Relaxed structures: P-4m2 Si3Ge(112) [diamond structure (110)] on Fd-3m La2Hf2O7(110)

2 cells of Si3Ge(112) on 1 of La2Hf2O7(110), with [11-1] along [1-10]; the film is strained by −1.9% and −2.1% in the plane and +1.3% along its normal. The learned potential PET-MAD placed the film on the substrate, for up to three pairs of terminations. DFT then relaxed up to 6 Å on each side of the interface, with the rest of the substrate held and the rest of the film rigid, and the same atoms of each slab alone.

The interface (Ge24H8Hf20La20O70Si72), relaxed in r2SCAN+rVV10:
214
Lattice="7.5917 0 0 0 10.7363 0 0 0 57.6" pbc="T T F"
O 1.687 8.109 6.74
O 5.905 8.106 6.745
La 3.79 9.571 6.95
Hf 7.59 9.229 7.084
O 1.476 0.012 7.301
O 6.118 0.011 7.299
O 3.797 0.723 8.579
La 1.924 6.697 8.712
La 5.668 6.697 8.711
O 0 2.124 8.832
O 3.796 5.185 8.821
O 0.001 5.505 8.849
O 3.793 8.301 8.767
Hf 1.805 1.203 8.902
Hf 5.788 1.2 8.902
O 0.002 8.545 8.896
O 2.256 2.701 10.267
O 5.335 2.703 10.264
O 1.581 10.7 10.403
O 6.01 10.699 10.406
La 7.59 4.045 10.567
Hf 3.795 4.097 10.592
Hf 0 9.323 10.794
La 3.795 9.255 10.808
O 2.236 5.364 11.089
O 5.355 5.362 11.091
O 1.579 8.074 11.08
O 6.014 8.072 11.077
O 3.796 0 12.613
La 1.898 1.342 12.613
La 5.694 1.342 12.613
O 0 2.684 12.613
O 3.796 3.165 12.613
O 0 5.849 12.613
Hf 1.898 6.71 12.613
Hf 5.694 6.71 12.613
O 3.796 7.572 12.613
O 0 10.256 12.613
O 2.238 5.368 14.171
O 5.354 5.368 14.171
O 1.558 8.052 14.171
O 6.034 8.052 14.171
La 0 4.026 14.511
Hf 3.796 4.026 14.511
Hf 0 9.394 14.511
La 3.796 9.394 14.511
O 1.558 0 14.851
O 6.034 0 14.851
O 2.238 2.684 14.851
O 5.354 2.684 14.851
O 3.796 0.481 16.409
Hf 1.898 1.342 16.409
Hf 5.694 1.342 16.409
O 0 2.203 16.409
O 3.796 4.887 16.409
O 0 5.368 16.409
La 1.898 6.71 16.409
La 5.694 6.71 16.409
O 3.796 8.052 16.409
O 0 8.533 16.409
O 1.558 0 17.967
O 6.034 0 17.967
O 2.238 2.684 17.967
O 5.354 2.684 17.967
La 0 4.026 18.307
Hf 3.796 4.026 18.307
Hf 0 9.394 18.307
La 3.796 9.394 18.307
O 2.238 5.368 18.647
O 5.354 5.368 18.647
O 1.558 8.052 18.647
O 6.034 8.052 18.647
La 1.916 1.382 20.193
La 5.665 1.389 20.168
O 7.579 2.702 20.231
O 3.783 3.177 20.214
O 0.009 5.855 20.18
Hf 1.887 6.684 20.192
Hf 5.712 6.677 20.196
O 3.792 7.561 20.213
O 0.027 10.235 20.225
O 3.804 10.696 20.248
O 6.077 8.104 21.647
O 5.319 5.33 21.663
O 2.203 5.402 21.793
O 1.583 8.029 21.809
La 3.901 9.161 22.045
Hf 0.017 9.315 22.082
Hf 3.783 4.114 22.188
La 7.512 4.1 22.212
O 2.2 2.742 22.42
O 1.62 10.722 22.394
O 6.001 10.717 22.398
O 5.346 2.736 22.452
Hf 1.821 1.305 23.808
Hf 5.771 1.289 23.826
O 7.582 2.18 23.977
O 3.778 5.081 24.012
O 7.485 5.568 23.96
La 1.885 6.657 24.007
O 0.019 8.569 24.078
O 3.793 0.938 24.223
O 3.865 8.121 24.17
La 5.543 6.412 24.735
O 1.545 10.722 25.321
O 6.036 10.702 25.32
Hf 0.004 9.533 25.816
La 3.779 9.792 25.863
O 1.653 8.368 26.545
O 5.932 8.393 26.592
Ge 7.539 5.945 27.827
Si 3.837 6.244 27.809
Ge 0.007 0.822 27.929
Si 1.805 7.447 27.959
Si 3.845 1.082 28.141
Si 5.785 7.548 28.07
Si 1.858 2.072 28.617
Si 5.798 2.141 28.628
Si 3.837 5.137 29.901
Ge 1.873 8.951 29.891
Si 5.737 9.007 29.96
Si 3.816 10.332 29.992
Ge 1.895 3.811 30.138
Si 7.576 5.153 30.065
Si 0.002 10.415 30.098
Si 5.723 3.803 30.181
Ge 3.801 0.942 31.977
Si 0.018 1.021 32.013
Si 1.916 2.364 32.048
Si 5.699 2.352 32.029
Si 0.019 6.431 32.018
Ge 3.808 6.378 31.968
Si 1.904 7.78 31.993
Si 5.718 7.774 31.979
Si 1.911 3.7 33.964
Ge 5.721 3.712 33.978
Si 0.046 5.088 33.956
Si 3.788 5.061 33.985
Si 1.911 9.068 33.964
Ge 5.721 9.081 33.978
Si 3.788 10.429 33.985
Si 0.046 10.456 33.956
Ge 0.018 1.028 35.941
Si 3.8 1.016 35.927
Si 1.935 2.404 35.919
Si 5.677 2.377 35.948
Ge 0.018 6.396 35.941
Si 3.8 6.384 35.927
Si 5.677 7.745 35.948
Si 1.935 7.772 35.919
Ge 1.908 3.712 37.904
Si 5.689 3.7 37.89
Si 3.824 5.088 37.882
Si 7.566 5.061 37.911
Ge 1.908 9.081 37.904
Si 5.689 9.068 37.89
Si 7.566 10.429 37.911
Si 3.824 10.456 37.882
Si 5.713 2.404 39.845
Si 5.713 7.772 39.845
Ge 3.796 1.028 39.867
Si 7.578 1.016 39.853
Si 1.863 2.377 39.874
Ge 3.796 6.396 39.867
Si 7.578 6.384 39.853
Si 1.863 7.745 39.874
Si 1.875 3.7 41.816
Ge 5.686 3.712 41.83
Si 0.011 5.088 41.808
Si 3.752 5.061 41.837
Si 1.875 9.068 41.816
Ge 5.686 9.081 41.83
Si 3.752 10.429 41.837
Si 0.011 10.456 41.808
Si 3.764 1.016 43.779
Ge 7.575 1.028 43.793
Si 1.9 2.404 43.771
Si 5.641 2.377 43.8
Si 3.764 6.384 43.779
Ge 7.575 6.396 43.793
Si 5.641 7.745 43.8
Si 1.9 7.772 43.771
Si 5.668 3.699 45.735
Si 3.803 5.078 45.722
Si 5.668 9.067 45.735
Si 3.803 10.446 45.722
Ge 1.884 3.712 45.751
Si 7.544 5.062 45.762
Ge 1.884 9.08 45.751
Si 7.544 10.43 45.762
Ge 3.785 1.011 47.713
Si 7.568 1.017 47.691
Si 1.857 2.376 47.718
Si 5.699 2.397 47.684
Ge 3.785 6.379 47.713
Si 7.568 6.385 47.691
Si 1.857 7.744 47.718
Si 5.699 7.765 47.684
Si 1.866 3.702 49.642
Si 0.009 5.09 49.639
Si 1.866 9.07 49.642
Si 0.009 10.458 49.639
Ge 5.696 3.714 49.658
Si 3.757 5.035 49.674
Ge 5.696 9.082 49.658
Si 3.757 10.404 49.674
H 0.021 0.629 50.826
H 3.757 0.588 50.849
H 1.835 2.81 50.841
H 0.021 5.997 50.826
H 3.757 5.956 50.849
H 1.835 8.178 50.841
H 5.726 2.766 50.867
H 5.726 8.134 50.867

The strained slab of P-4m2 Si3Ge(112) [diamond structure (110)] alone (Ge24H8Si72), relaxed in r2SCAN+rVV10:
104
Lattice="7.5917 0 0 0 10.7363 0 0 0 38.4" pbc="T T F"
Ge 7.587 0.659 7.579
Ge 7.577 6.027 7.58
Si 3.84 0.825 7.816
Si 3.83 6.194 7.817
Si 1.865 1.867 8.451
Si 5.773 1.927 8.481
Si 1.854 7.235 8.452
Si 5.763 7.296 8.481
Si 3.84 5.012 9.869
Si 7.59 5.122 9.91
Si 3.835 10.381 9.869
Si 7.584 10.491 9.91
Ge 1.886 3.672 9.96
Si 5.749 3.683 9.994
Ge 1.881 9.041 9.96
Si 5.745 9.052 9.994
Ge 3.814 0.95 11.896
Si 0.021 0.986 11.918
Si 5.729 2.349 11.94
Ge 3.814 6.318 11.896
Si 0.022 6.355 11.918
Si 5.73 7.717 11.94
Si 1.902 2.349 11.961
Si 1.903 7.717 11.961
Si 1.914 3.67 13.894
Ge 5.724 3.683 13.907
Si 3.791 5.031 13.914
Si 0.049 5.058 13.886
Si 1.914 9.038 13.894
Ge 5.724 9.051 13.907
Si 0.049 10.426 13.886
Si 3.791 10.399 13.914
Si 1.938 2.374 15.849
Si 1.938 7.742 15.849
Ge 0.022 0.998 15.87
Si 3.803 0.986 15.857
Si 5.68 2.347 15.877
Ge 0.022 6.367 15.87
Si 3.803 6.354 15.857
Si 5.68 7.715 15.877
Ge 1.911 3.683 17.833
Si 5.692 3.67 17.82
Si 7.569 5.031 17.84
Si 3.827 5.058 17.812
Si 5.692 9.038 17.82
Ge 1.911 9.051 17.833
Si 3.827 10.426 17.812
Si 7.569 10.399 17.84
Ge 3.8 0.998 19.796
Si 7.581 0.986 19.783
Si 1.866 2.347 19.803
Si 5.716 2.374 19.775
Ge 3.8 6.367 19.796
Si 7.581 6.354 19.783
Si 1.866 7.715 19.803
Si 5.716 7.742 19.775
Si 1.878 3.67 21.745
Si 0.014 5.058 21.738
Si 1.878 9.038 21.745
Si 0.014 10.426 21.738
Ge 5.689 3.683 21.759
Si 3.755 5.031 21.766
Ge 5.689 9.051 21.759
Si 3.755 10.399 21.766
Si 3.767 0.986 23.709
Ge 7.578 0.998 23.722
Si 5.644 2.347 23.729
Si 1.903 2.374 23.701
Si 3.767 6.354 23.709
Ge 7.578 6.367 23.722
Si 1.903 7.742 23.701
Si 5.644 7.715 23.729
Ge 1.887 3.682 25.681
Si 5.672 3.668 25.665
Si 3.806 5.048 25.652
Si 7.547 5.032 25.692
Ge 1.887 9.05 25.681
Si 5.672 9.037 25.665
Si 3.806 10.416 25.652
Si 7.547 10.4 25.692
Ge 3.788 0.981 27.642
Si 7.572 0.987 27.621
Si 1.86 2.346 27.647
Si 5.702 2.367 27.614
Ge 3.788 6.349 27.642
Si 7.572 6.355 27.621
Si 1.86 7.714 27.647
Si 5.702 7.735 27.614
Si 1.869 3.672 29.571
Ge 5.699 3.684 29.588
Si 3.76 5.005 29.604
Si 0.012 5.059 29.569
Si 1.869 9.04 29.571
Ge 5.699 9.052 29.588
Si 0.012 10.428 29.569
Si 3.76 10.374 29.604
H 0.024 0.599 30.755
H 3.76 0.558 30.779
H 5.729 2.736 30.797
H 1.838 2.78 30.771
H 3.76 5.926 30.779
H 0.024 5.967 30.755
H 1.838 8.148 30.771
H 5.729 8.104 30.797
